Relaxed structures from a DFT study of interstitial H in amorphous In-Ga-Zn oxide (In:Ga:Zn = 2:1:3)

They can include metastable forms and reference structures, such as a clean host or a free molecule. Learned potentials proposed many of the starting structures, and made any amorphous part.

A periodic cell (Ga12HIn24O90Zn36, charge +1), relaxed in r2SCAN:
163
Lattice="12.6329 0 0 0 12.6329 0 0 0 12.6329" pbc="T T T"
Ga 8.918 4.36 0.092
Zn 8.543 9.48 0.072
In 6.457 12.013 0.058
Zn 10.47 6.841 0.235
O 3.439 2.121 0.367
In 1.865 8.45 0.384
Zn 11.497 9.919 0.4
Zn 1.492 1.774 0.518
Zn 4.239 5.718 0.513
Ga 0.679 5.151 0.55
O 1.696 10.9 0.646
O 8.489 11.315 0.654
Zn 10.808 0.603 0.85
O 2.27 6.168 0.84
O 12.15 1.963 0.898
O 5.627 7.083 0.951
O 5.649 10.292 1.051
O 6.219 1.054 1.284
Zn 3.617 10.889 1.268
O 0.015 8.696 1.371
O 5.217 4.207 1.549
O 11.233 11.491 1.619
O 9.418 3.779 1.772
In 7.912 2.176 1.877
In 7.822 6.72 1.875
O 8.027 8.753 1.916
O 3.028 9.03 2.037
Zn 0.579 11.7 2.109
Zn 3.867 2.665 2.156
O 0.213 4.491 2.24
O 10.199 6.465 2.205
Ga 9.322 11.586 2.305
O 1.47 0.846 2.408
O 9.463 0.852 2.389
Zn 4.601 8.002 2.371
Ga 6.734 9.897 2.519
Zn 11.574 7.763 2.592
Zn 0.366 2.476 2.796
Zn 2.099 5.67 2.907
Zn 5.714 0.122 3.148
O 7.328 11.534 3.107
O 3.974 11.647 3.062
In 10.869 4.599 3.216
Ga 5.207 5.042 3.24
O 3.165 4.089 3.275
Zn 1.542 8.958 3.335
O 7.025 5.636 3.389
O 4.05 6.48 3.351
O 0.96 7.105 3.521
O 4.583 1.655 3.618
O 5.555 9.116 3.727
O 0.868 10.699 3.752
O 7.542 2.365 3.905
O 9.787 10.906 3.946
In 2.809 0.603 4.083
O 11.545 2.426 4.072
In 9.584 1.811 4.43
O 11.371 8.43 4.415
O 1.74 2.389 4.732
In 3.962 10.314 4.693
In 11.701 10.691 4.749
O 9.553 4.035 4.918
O 5.385 4.274 4.938
In 7.527 4.266 5.029
O 11.811 5.407 4.984
Ga 12.551 7.044 5.036
Ga 3.273 3.627 5.077
Zn 3.601 6.96 5.167
O 2.681 8.698 5.178
In 8.004 11.429 5.158
Zn 5.847 1.882 5.338
O 6.113 12.49 5.349
Zn 9.713 8.68 5.449
Zn 6.324 8.54 5.498
O 7.977 9.381 5.546
O 9.213 0.358 5.841
O 3.161 11.988 5.78
In 0.119 1.849 5.885
O 2.974 5.302 5.942
O 12.306 12.426 5.894
O 4.089 2.363 6.166
O 5.216 7.221 6.309
O 5.059 9.918 6.497
O 7.245 2.562 6.638
In 10.563 4.956 6.612
O 10.834 10.061 6.607
Zn 5.335 5.318 6.665
O 10.016 7.091 6.74
O 0.449 7.523 6.702
H 1.546 4.208 6.759
O 7.388 5.456 6.901
Ga 1.927 8.621 6.907
Zn 1.468 11.927 6.855
O 11.655 3.132 7.036
In 5.07 11.905 7.129
Zn 11.002 11.908 7.368
Zn 8.19 0.91 7.464
Zn 11.438 8.378 7.495
O 1.329 10.175 7.528
O 1.472 1.103 7.587
O 1.743 3.925 7.665
Zn 8.345 7.09 7.696
In 3.279 2.239 7.995
Zn 2.792 5.649 7.973
O 3.008 7.72 8.138
In 5.039 8.413 8.126
O 6.984 12.071 8.123
In 7.437 3.824 8.311
O 9.527 4.038 8.299
O 4.57 4.513 8.313
Zn 10.503 2.303 8.425
O 9.889 0.512 8.488
Zn 0.114 3.861 8.63
O 7.139 8.352 8.556
O 4.57 0.59 8.674
O 11.817 5.489 8.957
O 12.232 11.912 9.002
O 11.92 8.538 9.339
Zn 0.491 10.133 9.308
Zn 0.713 0.897 9.395
O 7.633 1.991 9.376
O 5.042 10.177 9.356
In 7.294 10.35 9.523
Ga 6.276 0.676 9.593
O 12.079 2.393 9.692
O 9.258 6.962 9.694
Zn 10.078 5.215 9.805
O 9.356 10.356 9.831
O 2.634 2.432 9.913
Ga 5.102 5.181 9.935
O 2.142 5.753 9.896
O 6.95 5.004 10.025
O 5.057 7.038 9.987
In 0.199 6.763 10.22
Zn 10.19 8.676 10.238
O 2.119 10.94 10.245
Zn 3.095 7.519 10.318
In 10.511 12.017 10.279
In 7.331 7.065 10.482
Ga 3.827 10.436 10.712
O 7.074 12.073 10.763
Zn 2.471 4.088 10.864
O 5.41 1.643 10.959
Zn 8.659 2.058 10.984
O 1.383 8.206 11.047
In 3.461 0.941 11.126
O 9.967 3.88 11.277
O 1.305 0.685 11.441
O 7.171 8.937 11.396
O 4.369 4.564 11.52
O 11.964 10.981 11.499
O 10.183 1.028 11.618
In 11.738 2.766 11.67
Ga 1.071 11.505 11.673
O 3.773 8.888 11.764
O 4.251 11.782 11.964
O 1.035 3.686 12.117
O 12.047 6.014 12.132
O 10.211 8.635 12.241
Zn 5.555 8.678 12.437
In 5.495 2.927 12.507
O 7.65 2.99 12.501
O 8.463 6.135 12.572

A periodic cell (Ga12HIn24O90Zn36, charge +1), relaxed in HSE06:
163
Lattice="12.6329 0 0 0 12.6329 0 0 0 12.6329" pbc="T T T"
Ga 8.918 4.36 0.104
Zn 8.53 9.48 0.075
In 6.447 12.021 0.058
Zn 10.463 6.856 0.24
O 3.446 2.127 0.376
In 1.852 8.438 0.394
Zn 11.501 9.925 0.384
Zn 1.496 1.763 0.491
Zn 4.236 5.712 0.521
Ga 0.661 5.141 0.556
O 1.687 10.913 0.648
O 8.466 11.312 0.671
Zn 10.779 0.569 0.788
O 12.138 1.922 0.838
O 2.256 6.145 0.856
O 5.61 7.09 0.964
O 5.642 10.304 1.046
O 6.228 1.049 1.289
Zn 3.606 10.88 1.27
O 0.004 8.687 1.352
O 5.2 4.201 1.558
O 11.217 11.491 1.612
O 9.425 3.771 1.772
In 7.913 2.171 1.874
In 7.791 6.728 1.862
O 7.998 8.748 1.915
O 3.01 9.019 2.028
Zn 0.569 11.701 2.112
Zn 3.86 2.677 2.174
O 0.152 4.463 2.219
O 10.195 6.486 2.206
Ga 9.326 11.593 2.304
O 1.448 0.869 2.412
O 9.459 0.856 2.37
Zn 4.589 8.008 2.391
Ga 6.725 9.911 2.51
Zn 11.574 7.783 2.604
Zn 0.238 2.434 2.715
Zn 2.109 5.672 2.914
O 7.319 11.534 3.115
O 3.956 11.645 3.07
Zn 5.702 0.125 3.151
In 10.84 4.641 3.196
Ga 5.21 5.042 3.244
O 3.157 4.087 3.304
O 7.032 5.623 3.365
O 4.056 6.476 3.363
Zn 1.548 8.955 3.352
O 0.957 7.1 3.529
O 4.571 1.651 3.634
O 5.545 9.141 3.725
O 0.835 10.687 3.749
O 7.552 2.367 3.89
O 9.791 10.918 3.941
In 2.798 0.61 4.073
O 11.541 2.38 4.097
In 9.577 1.806 4.411
O 11.373 8.433 4.424
In 3.963 10.332 4.709
O 1.788 2.353 4.816
In 11.689 10.688 4.756
O 9.55 4.03 4.888
O 5.404 4.287 4.936
In 7.53 4.257 5.011
O 11.774 5.423 4.963
Ga 12.543 7.043 5.036
Ga 3.28 3.62 5.103
In 8.008 11.431 5.142
Zn 3.617 6.954 5.186
O 2.7 8.706 5.181
Zn 5.851 1.881 5.358
O 6.124 12.492 5.366
Zn 6.317 8.574 5.495
Zn 9.715 8.68 5.473
O 7.98 9.398 5.545
O 9.196 0.362 5.814
O 3.166 12.003 5.77
In 0.12 1.844 5.875
O 2.965 5.299 5.95
O 12.31 12.424 5.892
O 4.137 2.412 6.218
O 5.234 7.237 6.32
O 5.051 9.934 6.506
O 7.274 2.575 6.63
In 10.543 4.937 6.576
O 10.846 10.05 6.607
Zn 5.365 5.328 6.663
O 10.027 7.077 6.743
O 0.464 7.519 6.689
H 1.612 4.209 6.779
Zn 1.474 11.919 6.836
O 7.415 5.445 6.882
Ga 1.937 8.616 6.905
O 11.67 3.143 7.016
In 5.092 11.91 7.133
Zn 11.014 11.9 7.364
Zn 8.192 0.901 7.455
Zn 11.458 8.356 7.5
O 1.332 10.167 7.515
O 1.465 1.082 7.61
O 1.77 3.91 7.684
Zn 8.353 7.076 7.699
In 3.256 2.194 7.993
Zn 2.823 5.64 7.993
O 3.023 7.73 8.136
In 5.043 8.419 8.13
O 6.989 12.069 8.137
In 7.458 3.825 8.297
O 9.542 4.043 8.28
O 4.596 4.571 8.316
Zn 10.529 2.307 8.412
O 9.899 0.52 8.466
O 7.14 8.361 8.547
Zn 0.119 3.874 8.606
O 4.583 0.579 8.672
O 11.835 5.486 9.007
O 12.216 11.896 9.005
O 11.926 8.527 9.349
Zn 0.494 10.127 9.291
Zn 0.697 0.875 9.402
O 7.622 1.999 9.372
O 5.045 10.162 9.367
In 7.287 10.351 9.53
Ga 6.28 0.673 9.599
O 12.094 2.398 9.686
O 9.251 6.966 9.692
Zn 10.079 5.218 9.796
O 9.344 10.365 9.835
O 2.705 2.442 9.923
Ga 5.125 5.196 9.941
O 2.151 5.759 9.909
O 6.971 5.024 9.994
O 5.076 7.05 9.999
In 0.208 6.757 10.246
Zn 10.19 8.685 10.237
O 2.108 10.905 10.25
Zn 3.098 7.522 10.321
In 10.501 12.017 10.258
In 7.326 7.086 10.447
Ga 3.823 10.434 10.713
O 7.054 12.057 10.77
Zn 2.483 4.09 10.869
O 5.438 1.619 10.997
Zn 8.639 2.08 10.987
In 3.485 0.951 11.139
O 1.385 8.185 11.074
O 9.961 3.88 11.287
O 1.341 0.673 11.416
O 7.167 8.925 11.393
O 4.398 4.569 11.521
O 11.957 11.029 11.511
O 10.164 1.025 11.577
In 11.729 2.776 11.648
Ga 1.077 11.501 11.668
O 3.767 8.892 11.765
O 4.24 11.784 11.953
O 1.021 3.686 12.11
O 12.041 6.017 12.143
O 10.201 8.647 12.238
Zn 5.549 8.677 12.436
In 5.489 2.931 12.514
O 7.64 3.001 12.519
O 8.465 6.126 12.595

A periodic cell (Ga12HIn24O90Zn36, charge -1), relaxed in r2SCAN:
163
Lattice="12.6329 0 0 0 12.6329 0 0 0 12.6329" pbc="T T T"
Ga 8.868 4.442 0.029
Zn 8.54 9.451 0.091
In 6.435 11.991 0.08
Zn 10.921 7.071 0.395
Zn 11.463 9.901 0.424
Zn 1.465 1.76 0.543
O 3.427 2.108 0.465
Zn 4.267 5.714 0.498
In 1.793 8.407 0.453
Ga 0.712 5.093 0.573
O 1.613 10.773 0.65
O 8.479 11.304 0.639
Zn 10.839 0.62 0.81
O 12.131 2.016 0.868
O 2.282 6.126 0.878
O 5.546 7.106 0.936
O 5.627 10.275 1.077
O 12.43 8.374 1.236
O 6.241 1.062 1.264
Zn 3.567 10.837 1.299
O 5.128 4.208 1.618
O 11.238 11.489 1.586
O 9.376 3.861 1.72
In 7.929 2.224 1.849
O 8.033 8.761 1.941
In 8.027 6.71 1.951
O 2.959 8.986 2.105
Zn 0.572 11.683 2.135
O 10.239 6.483 2.178
O 9.478 0.896 2.295
Zn 3.75 2.779 2.271
O 0.196 4.474 2.254
Ga 9.308 11.636 2.27
O 1.457 0.813 2.393
Zn 4.597 8.01 2.37
Ga 6.73 9.889 2.542
Zn 0.38 2.465 2.833
Zn 2.219 5.723 2.892
Zn 11.668 7.662 2.936
Zn 5.722 0.15 3.136
O 7.302 11.549 3.085
O 3.953 11.648 3.059
In 10.827 4.562 3.177
Ga 5.238 5.017 3.325
O 7.072 5.635 3.38
O 4.114 6.492 3.408
O 3.126 4.132 3.509
Zn 1.562 8.943 3.545
O 4.589 1.645 3.574
O 0.98 7.088 3.571
O 5.552 9.12 3.759
O 0.864 10.696 3.767
O 7.57 2.321 3.87
O 11.512 2.438 4.041
O 9.788 11.199 3.964
In 2.826 0.639 4.106
In 9.586 1.755 4.41
O 11.276 8.684 4.423
O 1.61 2.33 4.66
In 4.013 10.365 4.719
In 11.661 10.712 4.775
O 9.557 3.949 4.922
O 11.412 5.731 4.85
O 5.524 4.214 4.961
In 7.573 4.241 5.047
H 1.227 4.899 5.185
Ga 0.469 6.286 5.178
Zn 3.829 7.078 5.213
O 2.757 8.716 5.222
In 7.996 11.524 5.152
Zn 5.71 2.023 5.317
O 6.083 12.532 5.332
Ga 2.811 3.748 5.378
Zn 9.716 8.672 5.503
O 8.017 9.48 5.5
Zn 6.39 8.632 5.57
O 3.153 12.001 5.793
O 9.216 0.406 5.918
In 0.088 1.856 5.936
O 12.274 12.443 5.909
O 3.917 2.39 6.085
O 3.376 5.455 6.141
O 5.385 7.27 6.393
O 5.074 9.954 6.539
O 7.187 2.532 6.645
In 10.445 5.004 6.594
Zn 5.34 5.283 6.685
O 0.56 7.359 6.676
O 10.825 10.092 6.691
O 9.967 7.129 6.817
Zn 1.442 11.918 6.842
O 7.436 5.451 6.918
Ga 1.937 8.59 6.919
O 11.608 3.199 6.984
In 5.099 11.952 7.127
O 1.883 3.824 7.412
Zn 11.528 8.331 7.363
O 1.22 10.136 7.436
Zn 10.96 11.933 7.389
Zn 8.171 0.963 7.507
O 1.462 1.074 7.593
Zn 8.306 7.072 7.781
Zn 2.594 5.618 7.906
In 3.293 2.268 8.01
O 6.994 12.072 8.149
O 3.011 7.779 8.194
In 5.056 8.403 8.194
In 7.31 3.814 8.327
O 9.454 4.028 8.288
Zn 10.525 2.371 8.44
Zn 0.277 3.871 8.411
O 4.957 4.223 8.391
O 9.899 0.573 8.525
O 7.144 8.37 8.627
O 4.584 0.617 8.666
O 11.845 5.422 8.893
O 12.236 11.946 9.025
Zn 0.436 10.146 9.243
O 11.958 8.493 9.268
Zn 0.727 0.94 9.414
O 7.596 1.99 9.409
O 5.027 10.171 9.409
In 7.295 10.341 9.547
Ga 6.255 0.676 9.627
O 12.144 2.492 9.647
Zn 10.087 5.199 9.749
O 9.287 6.957 9.715
O 2.144 5.678 9.811
O 9.363 10.366 9.837
O 2.603 2.355 9.942
Ga 5.173 5.133 9.974
O 5.024 6.981 10.003
O 7.026 5.023 10.119
In 0.187 6.699 10.171
Zn 10.225 8.678 10.181
O 2.069 10.858 10.24
Zn 3.09 7.472 10.33
In 10.505 12.032 10.283
In 7.418 7.026 10.649
Ga 3.785 10.404 10.736
Zn 2.49 4.048 10.835
O 7.035 12.049 10.785
O 5.384 1.593 11.03
Zn 8.668 2.11 10.98
O 1.379 8.049 11.114
In 3.435 0.928 11.21
O 9.933 3.886 11.25
O 7.152 8.948 11.423
O 1.293 0.623 11.495
O 4.368 4.519 11.535
O 11.931 10.929 11.487
O 10.2 1.059 11.591
In 11.753 2.841 11.63
Ga 1.036 11.442 11.669
O 3.724 8.874 11.797
O 4.18 11.743 12.012
O 1.101 3.644 12.132
O 12.074 5.859 12.079
O 10.186 8.629 12.185
Zn 5.523 8.671 12.43
O 7.62 3.026 12.492
In 5.463 2.875 12.599
O 8.286 6.16 12.573

A periodic cell (Ga12HIn24O90Zn36, charge -1), relaxed in HSE06:
163
Lattice="12.6329 0 0 0 12.6329 0 0 0 12.6329" pbc="T T T"
Ga 8.867 4.442 0.037
Zn 8.528 9.453 0.092
In 6.43 11.997 0.081
Zn 10.967 7.101 0.393
In 1.789 8.408 0.446
Zn 11.467 9.918 0.424
Zn 1.463 1.763 0.535
O 3.434 2.133 0.474
Zn 4.247 5.706 0.494
Ga 0.704 5.078 0.577
O 1.605 10.781 0.65
O 8.458 11.302 0.652
Zn 10.828 0.624 0.789
O 12.129 2.006 0.833
O 2.264 6.112 0.889
O 5.489 7.114 0.926
O 5.625 10.284 1.065
O 12.44 8.389 1.24
O 6.247 1.063 1.26
Zn 3.561 10.826 1.292
O 5.138 4.211 1.631
O 11.223 11.501 1.585
O 9.367 3.867 1.728
In 7.925 2.228 1.846
O 8.016 8.758 1.94
In 8.119 6.725 1.969
O 2.937 8.975 2.094
Zn 0.564 11.685 2.14
O 0.152 4.449 2.238
O 10.272 6.479 2.17
O 9.465 0.905 2.279
Zn 3.769 2.811 2.3
Ga 9.308 11.648 2.264
O 1.45 0.824 2.39
Zn 4.579 8.011 2.377
Ga 6.72 9.893 2.53
Zn 0.383 2.467 2.858
Zn 2.232 5.734 2.898
Zn 11.688 7.659 2.947
Zn 5.709 0.148 3.13
O 7.287 11.544 3.088
O 3.939 11.636 3.061
In 10.823 4.554 3.175
Ga 5.343 5.077 3.288
O 7.146 5.659 3.376
O 4.139 6.47 3.411
O 3.022 4.106 3.511
O 4.572 1.633 3.585
O 0.98 7.081 3.592
Zn 1.566 8.945 3.553
O 5.541 9.133 3.751
O 0.825 10.685 3.767
O 7.578 2.324 3.857
O 11.502 2.414 4.049
O 9.783 11.227 3.958
In 2.815 0.629 4.088
In 9.579 1.746 4.391
O 11.225 8.697 4.397
O 1.607 2.282 4.704
In 4.015 10.376 4.728
O 11.405 5.718 4.847
In 11.634 10.702 4.773
O 9.555 3.94 4.907
O 5.539 4.238 4.912
In 7.577 4.212 5.064
In 7.991 11.529 5.134
H 1.197 4.88 5.236
Ga 0.461 6.272 5.19
Zn 3.842 7.073 5.216
O 2.773 8.722 5.219
Zn 5.7 2.019 5.321
O 6.084 12.531 5.343
Ga 2.811 3.742 5.375
Zn 9.704 8.667 5.531
O 8.012 9.501 5.505
Zn 6.38 8.658 5.564
O 3.148 12.009 5.774
O 9.183 0.419 5.893
In 0.065 1.835 5.937
O 12.261 12.43 5.909
O 3.939 2.431 6.111
O 3.372 5.452 6.133
O 5.396 7.28 6.396
O 5.064 9.965 6.54
O 7.186 2.551 6.64
In 10.426 4.987 6.572
Zn 5.346 5.284 6.661
O 0.564 7.372 6.663
O 10.836 10.072 6.691
O 9.971 7.109 6.826
Zn 1.44 11.903 6.814
O 7.452 5.44 6.906
Ga 1.951 8.584 6.916
O 11.61 3.198 6.975
In 5.122 11.947 7.13
O 1.892 3.809 7.425
Zn 11.537 8.307 7.376
O 1.24 10.127 7.438
Zn 10.97 11.911 7.397
Zn 8.167 0.959 7.503
O 1.442 1.051 7.602
Zn 8.307 7.059 7.795
Zn 2.629 5.587 7.914
In 3.252 2.217 7.994
O 3.032 7.784 8.186
In 5.07 8.402 8.198
O 6.995 12.071 8.163
In 7.307 3.822 8.325
O 9.456 4.031 8.278
Zn 10.533 2.371 8.436
Zn 0.273 3.866 8.402
O 4.999 4.275 8.389
O 9.904 0.572 8.509
O 4.596 0.616 8.642
O 7.149 8.385 8.619
O 11.864 5.414 8.928
O 12.22 11.928 9.034
Zn 0.444 10.137 9.235
O 11.964 8.48 9.283
Zn 0.714 0.917 9.421
O 7.585 1.996 9.404
O 5.028 10.164 9.409
Ga 6.25 0.675 9.628
O 12.144 2.48 9.65
In 7.29 10.339 9.552
Zn 10.092 5.199 9.742
O 9.286 6.96 9.726
O 2.161 5.679 9.811
O 2.641 2.35 9.94
O 9.352 10.376 9.854
Ga 5.198 5.155 9.98
O 5.04 6.995 10.015
O 7.048 5.041 10.119
In 0.207 6.688 10.181
Zn 10.228 8.689 10.19
O 2.06 10.848 10.245
Zn 3.097 7.481 10.319
In 10.497 12.035 10.276
In 7.439 7.024 10.669
Ga 3.783 10.418 10.727
Zn 2.504 4.043 10.832
O 7.004 12.036 10.787
O 5.392 1.588 11.044
Zn 8.653 2.124 10.982
O 1.387 8.029 11.126
In 3.445 0.948 11.236
O 9.937 3.889 11.265
O 7.15 8.933 11.422
O 1.316 0.62 11.487
O 4.391 4.518 11.531
O 11.928 10.966 11.501
O 10.181 1.053 11.568
In 11.751 2.84 11.619
Ga 1.04 11.446 11.668
O 3.713 8.896 11.787
O 4.17 11.755 12.002
O 1.093 3.648 12.118
O 12.089 5.868 12.081
O 10.186 8.643 12.198
Zn 5.51 8.666 12.418
O 7.612 3.034 12.504
In 5.46 2.88 12.6
O 8.277 6.153 12.596

A periodic cell (Ga12In24O90Zn36), relaxed in r2SCAN:
162
Lattice="12.6329 0 0 0 12.6329 0 0 0 12.6329" pbc="T T T"
Ga 8.949 4.369 0.103
Zn 8.569 9.458 0.084
In 6.481 12.012 0.061
Zn 10.511 6.833 0.281
O 3.446 2.104 0.446
In 1.907 8.413 0.387
Zn 11.53 9.901 0.413
Zn 1.504 1.754 0.537
Zn 4.253 5.701 0.535
Ga 0.704 5.135 0.568
O 1.713 10.864 0.65
O 8.516 11.294 0.659
Zn 10.841 0.618 0.851
O 12.178 1.98 0.884
O 2.293 6.145 0.883
O 5.647 7.073 0.937
O 5.677 10.285 1.053
O 6.279 1.046 1.292
Zn 3.637 10.881 1.28
O 0.045 8.655 1.358
O 5.119 4.202 1.624
O 11.269 11.49 1.604
O 9.48 3.774 1.766
In 7.974 2.177 1.886
In 7.777 6.705 1.875
O 8.044 8.733 1.925
O 3.064 9.012 2.043
Zn 0.611 11.686 2.121
O 10.266 6.45 2.239
Zn 3.758 2.745 2.257
O 0.267 4.479 2.262
Ga 9.364 11.581 2.302
O 1.501 0.819 2.411
O 9.508 0.838 2.39
Zn 4.642 7.982 2.376
Ga 6.764 9.895 2.522
Zn 11.634 7.747 2.628
Zn 0.381 2.437 2.83
Zn 2.12 5.661 2.948
O 7.36 11.529 3.107
O 4.003 11.649 3.064
Zn 5.761 0.138 3.16
In 10.915 4.584 3.243
Ga 5.16 4.969 3.366
O 7.003 5.621 3.385
O 4.077 6.475 3.368
Zn 1.589 8.954 3.352
O 3.144 4.109 3.521
O 4.628 1.655 3.577
O 0.989 7.109 3.558
O 5.591 9.107 3.736
O 0.875 10.677 3.756
O 7.607 2.385 3.9
O 9.821 10.905 3.946
In 2.871 0.637 4.112
O 11.535 2.443 4.067
In 9.6 1.822 4.467
O 11.407 8.423 4.453
O 1.637 2.336 4.672
In 4.021 10.339 4.701
In 11.723 10.684 4.775
O 9.596 4.062 4.944
O 5.522 4.211 5.013
O 11.857 5.389 5.025
In 7.593 4.316 5.054
Ga 12.575 7.031 5.072
Zn 3.724 7.069 5.163
O 2.719 8.74 5.189
In 8.029 11.457 5.158
Zn 5.784 2.02 5.32
O 6.139 12.531 5.332
Ga 2.872 3.669 5.383
Zn 6.382 8.567 5.526
Zn 9.742 8.681 5.486
O 8.021 9.414 5.558
O 3.189 11.99 5.787
O 9.269 0.343 5.869
O 12.312 12.42 5.906
In 0.129 1.841 5.95
O 3.211 5.439 6.039
O 3.972 2.331 6.101
O 5.311 7.236 6.335
O 5.101 9.941 6.511
O 7.266 2.524 6.638
O 10.856 10.057 6.636
In 10.591 4.95 6.662
Zn 5.279 5.289 6.687
O 0.517 7.478 6.739
O 10.056 7.097 6.765
Zn 1.492 11.92 6.85
O 7.421 5.472 6.928
Ga 1.959 8.644 6.914
O 11.59 3.077 7.036
In 5.12 11.947 7.112
O 1.848 3.772 7.342
Zn 10.991 11.933 7.373
Zn 8.199 0.931 7.471
Zn 11.48 8.374 7.508
O 1.26 10.171 7.49
O 1.498 1.055 7.62
Zn 8.369 7.051 7.717
Zn 2.466 5.619 7.819
In 3.318 2.263 8.019
O 3.022 7.768 8.149
In 5.07 8.395 8.139
O 7.019 12.058 8.129
In 7.336 3.813 8.316
O 9.475 4.021 8.31
Zn 0.29 3.804 8.432
O 4.962 4.213 8.358
O 9.886 0.524 8.522
Zn 10.499 2.326 8.491
O 7.176 8.337 8.586
O 4.615 0.601 8.684
O 11.862 5.39 8.887
O 12.222 11.917 9.018
Zn 0.471 10.143 9.292
Zn 0.725 0.893 9.41
O 7.624 1.996 9.414
O 11.962 8.503 9.358
O 5.068 10.146 9.383
In 7.318 10.334 9.519
Ga 6.297 0.672 9.623
O 12.149 2.445 9.662
O 2.126 5.663 9.749
O 9.323 6.946 9.711
Zn 10.1 5.174 9.774
O 9.382 10.336 9.847
O 2.669 2.399 9.947
O 5.042 6.966 9.938
Ga 5.169 5.112 9.953
O 7.026 5.016 10.123
In 0.186 6.68 10.194
Zn 3.108 7.452 10.249
Zn 10.227 8.663 10.259
O 2.109 10.86 10.255
In 10.509 12.015 10.297
In 7.386 7.047 10.502
Ga 3.833 10.399 10.718
Zn 2.498 4.076 10.842
O 7.093 12.04 10.768
Zn 8.678 2.102 10.996
O 5.447 1.579 11.058
O 1.434 8.03 11.073
In 3.482 0.931 11.176
O 9.98 3.865 11.279
O 7.197 8.91 11.409
O 1.326 0.653 11.455
O 4.382 4.538 11.537
O 11.98 10.946 11.492
O 10.206 1.041 11.618
In 11.784 2.788 11.643
Ga 1.085 11.474 11.679
O 3.786 8.851 11.764
O 4.245 11.748 11.974
O 1.083 3.689 12.118
O 12.047 5.952 12.13
O 10.241 8.618 12.26
Zn 5.57 8.676 12.431
O 7.651 3.022 12.537
In 5.488 2.886 12.606
O 8.507 6.146 12.604

A periodic cell (Ga12HIn24O90Zn36, charge +1), relaxed in r2SCAN:
163
Lattice="12.6329 0 0 0 12.6329 0 0 0 12.6329" pbc="T T T"
Zn 8.519 9.412 0.063
In 6.419 12.002 0.085
Zn 10.985 7.048 0.348
In 1.834 8.414 0.402
Zn 11.471 9.856 0.394
O 3.442 2.108 0.508
Zn 4.246 5.702 0.467
Zn 1.475 1.775 0.589
Ga 0.68 5.08 0.569
O 8.446 11.261 0.594
Zn 10.88 0.52 0.735
O 1.628 10.775 0.672
O 12.12 1.963 0.895
O 2.252 6.115 0.863
O 5.5 7.092 0.895
O 5.634 10.262 1.078
O 12.482 8.336 1.179
O 6.257 1.063 1.319
Zn 3.591 10.824 1.285
O 5.128 4.207 1.645
O 11.216 11.406 1.58
O 9.326 3.896 1.673
In 7.948 2.249 1.859
In 8.193 6.71 1.948
O 8.059 8.754 1.937
O 9.463 0.853 2.116
O 2.968 8.961 2.098
Zn 0.558 11.646 2.136
O 0.1 4.452 2.235
O 10.35 6.463 2.167
Ga 9.27 11.598 2.205
Zn 3.772 2.819 2.32
Zn 4.603 7.984 2.346
O 1.414 0.792 2.424
Ga 6.732 9.856 2.538
Zn 0.301 2.428 2.849
Zn 2.266 5.734 2.838
Zn 11.768 7.683 2.883
O 3.964 11.65 3.048
Zn 5.719 0.143 3.146
In 10.773 4.511 3.116
O 7.331 11.507 3.107
Ga 5.444 5.093 3.275
O 7.214 5.631 3.348
O 4.163 6.423 3.382
O 2.896 4.064 3.502
Zn 1.609 8.945 3.525
O 4.595 1.662 3.632
O 0.995 7.065 3.609
O 5.538 9.09 3.747
O 0.842 10.66 3.772
O 7.898 2.341 3.927
O 9.848 11.556 3.969
In 2.806 0.616 4.066
O 11.392 2.476 4.057
In 9.746 1.246 4.255
O 11.118 8.706 4.271
O 1.517 2.272 4.719
In 4.021 10.364 4.706
In 11.63 10.672 4.745
O 5.612 4.292 4.947
O 9.685 4.726 4.889
In 7.746 4.182 5.056
O 12.233 5.164 5.218
Zn 3.849 7.055 5.161
O 2.767 8.719 5.232
In 7.939 11.496 5.21
Ga 2.71 3.684 5.34
H 12.548 4.256 5.316
Ga 0.912 6.447 5.341
O 6.068 12.561 5.339
Zn 5.692 2.056 5.365
O 8.001 9.447 5.399
Zn 6.374 8.587 5.544
Zn 9.683 8.607 5.497
O 2.572 5.672 5.764
O 3.151 12.009 5.78
O 12.246 12.376 5.912
O 9.182 0.332 6.029
In 0.065 1.741 6.042
O 3.945 2.538 6.12
O 5.334 7.206 6.361
O 5.093 9.923 6.517
O 10.773 10.089 6.637
O 7.191 2.596 6.653
Zn 5.551 5.292 6.669
O 0.531 7.562 6.701
In 10.585 5.079 6.756
O 10.053 7.155 6.816
Zn 1.452 11.884 6.845
O 11.604 3.136 7.004
O 7.521 5.454 6.96
Ga 2.013 8.65 6.976
In 5.09 11.917 7.139
O 1.859 3.81 7.3
Zn 11.518 8.437 7.407
Zn 10.879 11.918 7.381
O 1.444 1.029 7.627
Zn 8.154 0.968 7.554
O 1.321 10.166 7.561
Zn 8.376 7.081 7.798
Zn 2.735 5.533 7.894
In 3.224 2.218 7.987
O 6.979 12.057 8.146
O 4.565 4.632 8.25
O 3.067 7.698 8.163
In 5.08 8.393 8.197
O 9.534 4.013 8.346
In 7.46 3.823 8.355
Zn 0.311 3.856 8.419
Zn 10.56 2.332 8.491
O 4.584 0.644 8.621
O 9.88 0.567 8.573
O 7.157 8.371 8.576
O 11.84 5.442 8.777
O 12.207 11.925 9.004
O 11.934 8.506 9.301
Zn 0.438 10.149 9.322
O 7.58 1.98 9.403
O 5.014 10.189 9.38
Zn 0.695 0.892 9.455
Ga 6.225 0.673 9.629
In 7.285 10.341 9.553
O 12.188 2.51 9.667
O 9.264 6.911 9.711
Zn 10.153 5.194 9.814
O 2.097 5.653 9.79
O 9.353 10.333 9.822
O 2.606 2.369 9.93
Ga 5.082 5.192 9.93
O 6.92 4.99 10.039
In 0.205 6.704 10.109
O 5.045 7.043 10.064
Zn 10.193 8.644 10.194
Zn 3.087 7.481 10.306
O 2.079 10.92 10.266
In 10.498 11.989 10.278
In 7.382 6.996 10.641
Ga 3.792 10.434 10.73
Zn 2.45 4.048 10.848
O 7.028 12.063 10.785
O 5.36 1.599 11.025
Zn 8.658 2.035 10.988
O 1.391 8.069 11.06
In 3.412 0.949 11.238
O 9.94 3.854 11.247
O 7.14 8.934 11.388
O 1.276 0.649 11.522
O 4.346 4.515 11.506
O 11.954 10.923 11.487
O 10.225 1.033 11.562
In 11.755 2.803 11.657
Ga 1.051 11.464 11.707
O 3.713 8.911 11.795
O 12.086 5.827 11.998
O 4.194 11.763 12.021
O 1.099 3.611 12.172
O 10.181 8.593 12.189
Zn 5.516 8.663 12.408
O 7.6 2.996 12.462
O 8.264 6.15 12.54
In 5.452 2.88 12.598
Ga 8.825 4.426 12.607
